Relaxed surfaces of LaCuI4 (P4/nbm)

Miller indices refer to the conventional cell with roughly a = 7.6 Å, c = 7.6 Å. A slab's termination, or an adsorbate's site, needn't be the most stable one. Unless it was free, the lattice is the bulk crystal's, which may come from another functional.

A (001) slab (4 Cu, 16 I and 4 La atoms), relaxed in r2SCAN+D4:
24
Lattice="7.6996 0 0 0 7.6996 0 0 0 26.4426" pbc="T T F"
I 4.4 0.551 7.818
I 7.149 3.299 7.818
I 3.299 4.4 7.818
I 0.551 7.149 7.818
La 1.925 1.925 9.579
Cu 5.775 1.925 9.571
Cu 1.925 5.775 9.571
La 5.775 5.775 9.579
I 7.141 0.558 11.333
I 4.408 3.292 11.333
I 0.558 4.408 11.333
I 3.292 7.141 11.333
I 4.408 0.558 15.109
I 7.141 3.292 15.109
I 3.292 4.408 15.109
I 0.558 7.141 15.109
La 1.925 1.925 16.864
Cu 5.775 1.925 16.871
Cu 1.925 5.775 16.871
La 5.775 5.775 16.864
I 7.149 0.551 18.624
I 4.4 3.299 18.624
I 0.551 4.4 18.624
I 3.299 7.149 18.624

A (102) slab (8 Cu, 32 I and 8 La atoms), relaxed in r2SCAN+D4:
48
Lattice="7.6996 0 0 0 17.0372 0 0 0 31.516" pbc="T T F"
I 7.551 2.608 8.355
I 4.476 16.663 8.966
I 0.496 15.416 9.476
Cu 5.737 1.713 10.012
La 1.897 1.209 10.214
I 3.935 3.519 10.57
I 3.31 13.008 10.61
I 7.137 11.962 11.101
Cu 1.907 14.956 11.647
La 5.753 14.988 11.647
I 7.018 1.041 12.228
I 4.376 9.458 12.252
I 0.537 8.452 12.74
I 3.301 16.871 12.779
La 1.91 11.443 13.263
Cu 5.756 11.431 13.26
I 0.51 14.465 13.803
I 3.291 5.979 13.937
I 4.386 13.416 14.276
I 7.158 4.974 14.403
Cu 1.905 7.961 14.924
La 5.766 7.962 14.918
I 7.135 10.967 15.43
I 4.419 2.519 15.606
I 3.281 9.954 15.91
I 0.565 1.507 16.086
La 1.934 4.512 16.598
Cu 5.795 4.513 16.592
I 0.541 7.5 17.113
I 3.314 16.095 17.24
I 4.409 6.495 17.579
I 7.189 15.046 17.713
Cu 1.943 1.042 18.256
La 5.789 1.031 18.253
I 4.399 12.64 18.737
I 7.162 4.022 18.776
I 3.323 3.016 19.264
I 0.682 11.432 19.288
La 1.946 14.523 19.869
Cu 5.793 14.555 19.869
I 0.563 0.512 20.415
I 3.765 8.954 20.947
I 4.389 16.503 20.906
La 5.803 11.265 21.302
Cu 1.963 10.761 21.504
I 7.204 14.095 22.04
I 3.224 12.848 22.55
I 0.149 9.866 23.161

A (101) slab (4 Cu, 16 I and 4 La atoms), relaxed in r2SCAN+D4:
24
Lattice="7.6996 0 0 0 10.6025 0 0 0 28.013" pbc="T T F"
I 7.559 4.256 8.105
I 4.483 1.611 9.612
Cu 5.738 3.921 9.949
I 3.937 5.814 9.942
La 1.905 3.498 10.301
I 0.496 0.581 10.492
I 7.024 3.974 12.259
I 3.323 9.288 12.31
Cu 1.901 0.84 12.698
La 5.764 0.861 12.684
I 7.193 8.399 13.109
I 3.314 2.993 13.179
I 4.385 6.448 14.834
I 0.506 1.043 14.904
La 1.936 8.581 15.329
Cu 5.798 8.602 15.315
I 4.376 0.154 15.703
I 0.676 5.468 15.754
I 7.204 8.86 17.521
La 5.794 5.944 17.712
I 3.763 3.628 18.071
Cu 1.962 5.52 18.064
I 3.217 7.83 18.401
I 0.14 5.185 19.908

A (201) slab (8 Cu, 32 I and 8 La atoms), relaxed in r2SCAN+D4:
48
Lattice="7.6996 0 0 0 16.4864 0 0 0 29.9133" pbc="T T F"
I 7.549 5.519 7.811
I 0.151 13.762 7.811
I 3.935 7.594 9.055
I 3.765 15.837 9.055
Cu 5.727 5.796 9.668
Cu 1.973 14.04 9.668
I 4.491 3.5 10.087
La 1.912 5.502 10.116
I 3.208 11.743 10.087
La 5.787 13.745 10.116
I 0.498 2.793 11.238
I 7.202 11.037 11.238
I 7.035 6.59 11.838
I 0.665 14.833 11.838
I 3.315 5.959 13.001
I 4.384 14.202 13.001
Cu 1.902 3.759 13.236
La 5.77 3.785 13.224
La 1.929 12.028 13.224
Cu 5.797 12.003 13.236
I 3.323 1.602 13.59
I 4.376 9.845 13.59
I 7.178 1.038 14.652
I 0.522 9.282 14.652
I 0.522 4.66 15.261
I 7.178 12.903 15.261
I 4.376 4.097 16.324
I 3.323 12.34 16.324
La 1.929 1.913 16.69
Cu 5.797 1.939 16.678
Cu 1.902 10.182 16.678
La 5.77 10.157 16.69
I 3.315 7.983 16.913
I 4.384 16.226 16.913
I 7.035 7.352 18.075
I 0.665 15.595 18.075
I 7.202 2.905 18.675
I 0.498 11.148 18.675
La 5.787 0.197 19.798
I 3.208 2.199 19.826
La 1.912 8.44 19.798
I 4.491 10.442 19.826
Cu 5.727 8.145 20.245
Cu 1.973 16.388 20.245
I 3.935 6.348 20.859
I 3.765 14.591 20.859
I 0.151 0.18 22.102
I 7.549 8.423 22.102
